Relaxed surfaces of TlRh3Al2 (P4/mmm)

Miller indices refer to the conventional cell with roughly a = 3.0 Å, c = 9.8 Å. A slab's termination, or an adsorbate's site, needn't be the most stable one. Unless it was free, the lattice is the bulk crystal's, which may come from another functional.

A (001) slab (4 Al, 6 Rh and 2 Tl atoms), relaxed in RPBE:
12
Lattice="4.285 0 0 0 4.285 0 0 0 24.5484" pbc="T T F"
Tl 0 0 7.463
Rh 2.142 0 9.338
Rh 0 2.142 9.338
Al 2.142 2.142 10.674
Al 0 0 10.764
Rh 2.142 0 12.274
Rh 0 2.142 12.274
Al 2.142 2.142 13.785
Al 0 0 13.875
Rh 2.142 0 15.211
Rh 0 2.142 15.211
Tl 2.142 2.142 17.085

A (001) slab with CO added as an adsorbate (8 Al, 1 C, 1 O, 12 Rh and 4 Tl atoms), relaxed in RPBE with the first 18 atoms held:
26
Lattice="4.285 4.285 0 -4.285 4.285 0 0 0 24.5484" pbc="T T F"
Tl 0 0 6.213
Tl 0 4.285 6.213
Rh 0 2.142 8.088
Rh -2.142 4.285 8.088
Rh 2.142 4.285 8.088
Rh 0 6.427 8.088
Al -2.142 2.142 9.424
Al 2.142 2.142 9.424
Al 0 0 9.514
Al 0 4.285 9.514
Rh 0 2.142 11.024
Rh -2.142 4.285 11.024
Rh 2.142 4.285 11.024
Rh 0 6.427 11.024
Al -2.142 2.142 12.535
Al 2.142 2.142 12.535
Al 0 0 12.625
Al 0 4.285 12.625
Rh -2.134 4.277 13.958
Rh 0.008 6.419 13.958
Rh -0.102 2.09 14.071
Rh 2.195 4.387 14.071
C -1.173 1.173 15.523
Tl 2.14 2.145 15.817
Tl -3.278 3.278 16.477
O -1.197 1.197 16.728

A (001) slab (8 Al, 12 Rh and 4 Tl atoms), relaxed in RPBE with the first 18 atoms held:
24
Lattice="4.285 4.285 0 -4.285 4.285 0 0 0 24.5484" pbc="T T F"
Tl 0 0 6.213
Tl 0 4.285 6.213
Rh 0 2.142 8.088
Rh -2.142 4.285 8.088
Rh 2.142 4.285 8.088
Rh 0 6.427 8.088
Al -2.142 2.142 9.424
Al 2.142 2.142 9.424
Al 0 0 9.514
Al 0 4.285 9.514
Rh 0 2.142 11.024
Rh -2.142 4.285 11.024
Rh 2.142 4.285 11.024
Rh 0 6.427 11.024
Al -2.142 2.142 12.535
Al 2.142 2.142 12.535
Al 0 0 12.625
Al 0 4.285 12.625
Rh -0.001 2.143 13.955
Rh -2.143 4.286 13.955
Rh 2.142 4.286 13.955
Rh -0.001 6.428 13.955
Tl -2.149 2.149 15.834
Tl 2.142 2.143 15.833
